Relaxed structures: I-42m Ag2ZnSnS4(001) on I41/a CaMoO4(001)

1 cell of Ag2ZnSnS4(001) on 1 of CaMoO4(001), with [100] along [100]; the film is strained by −4.4% and −4.4% in the plane and +5.1% along its normal. The learned potential PET-MAD placed the film on the substrate, for up to three pairs of terminations. DFT then relaxed up to 6 Å on each side of the interface, with the rest of the substrate held and the rest of the film rigid, and the same atoms of each slab alone.

The interface (8 Ag, 7 Ca, 7 Mo, 28 O, 16 S, 4 Sn and 4 Zn atoms), relaxed in r2SCAN+rVV10:
74
Lattice="5.2092 0 0 0 5.2092 0 0 0 57.6" pbc="T T F"
O 4.327 1.164 6.663
O 0.876 4.057 6.661
Mo 5.205 0.004 7.636
Ca 2.602 2.605 7.69
O 1.283 0.893 8.54
O 3.923 4.317 8.539
O 3.955 1.758 9.475
O 1.255 3.451 9.478
Ca 2.603 0 10.413
Mo 0 2.604 10.418
O 0.802 1.357 11.39
O 4.406 3.852 11.389
O 3.404 1.343 12.299
O 1.805 3.866 12.299
Ca 0 0 13.267
Mo 2.605 2.605 13.267
O 1.343 1.805 14.235
O 3.866 3.404 14.235
O 3.866 0.799 15.125
O 1.343 4.41 15.125
Mo 2.605 0 16.093
Ca 0 2.605 16.093
O 1.805 1.262 17.061
O 3.404 3.947 17.061
O 4.41 1.262 17.951
O 0.799 3.947 17.951
Mo 0 0 18.919
Ca 2.605 2.605 18.919
O 1.262 0.799 19.887
O 3.947 4.41 19.887
O 3.967 1.8 20.795
O 1.243 3.406 20.797
Mo 0.001 2.601 21.775
Ca 2.605 5.206 21.765
O 0.852 1.354 22.723
O 4.358 3.847 22.725
O 3.5 1.304 23.616
O 1.712 3.895 23.62
Mo 2.606 2.598 24.497
Ca 0 5.203 24.563
O 1.437 1.736 25.484
O 3.777 3.454 25.486
Ag 5.204 2.583 27.372
S 3.667 1.022 28.157
S 1.554 4.122 28.161
Zn 2.611 2.572 29.561
Sn 0.007 5.178 29.684
S 1.357 1.353 31.102
S 3.869 3.789 31.101
Ag 0.009 2.569 32.845
Ag 2.613 5.171 32.843
S 3.956 1.234 34.572
S 1.259 3.917 34.573
Sn 2.603 2.569 36.037
Zn 5.207 5.175 36.036
S 1.27 1.214 37.502
S 3.951 3.914 37.502
Ag 0.009 2.567 39.23
Ag 2.614 5.174 39.232
S 3.864 1.312 40.96
S 1.351 3.839 40.959
Zn 2.602 2.57 42.423
Sn 5.208 5.174 42.424
S 1.347 1.31 43.889
S 3.875 3.819 43.888
Ag 0.009 2.569 45.619
Ag 2.613 5.171 45.617
S 3.964 1.185 47.345
S 1.271 3.943 47.345
Sn 2.617 2.561 48.779
Zn 0.01 5.167 48.871
S 1.037 1.511 50.299
S 4.196 3.618 50.301
Ag 2.61 5.163 50.848

The strained slab of I-42m Ag2ZnSnS4(001) alone (8 Ag, 16 S, 4 Sn and 4 Zn atoms), relaxed in r2SCAN+rVV10:
32
Lattice="5.2092 0 0 0 5.2092 0 0 0 38.4" pbc="T T F"
Ag 5.208 2.564 7.584
S 3.636 1.007 8.133
S 1.586 4.109 8.13
Zn 2.609 2.561 9.56
Sn 0.007 5.165 9.652
S 1.354 1.333 11.085
S 3.871 3.783 11.085
Ag 0.003 2.553 12.813
Ag 2.607 5.155 12.811
S 3.95 1.218 14.54
S 1.253 3.901 14.541
Sn 2.598 2.553 16.005
Zn 5.201 5.159 16.004
S 1.264 1.198 17.47
S 3.945 3.898 17.47
Ag 0.003 2.551 19.198
Ag 2.608 5.158 19.2
S 3.858 1.296 20.928
S 1.345 3.823 20.927
Zn 2.596 2.554 22.39
Sn 5.202 5.158 22.392
S 1.341 1.294 23.857
S 3.869 3.803 23.856
Ag 0.003 2.553 25.587
Ag 2.607 5.155 25.584
S 3.958 1.169 27.313
S 1.265 3.927 27.313
Sn 2.611 2.545 28.747
Zn 0.004 5.151 28.839
S 1.031 1.495 30.267
S 4.19 3.602 30.269
Ag 2.604 5.147 30.816
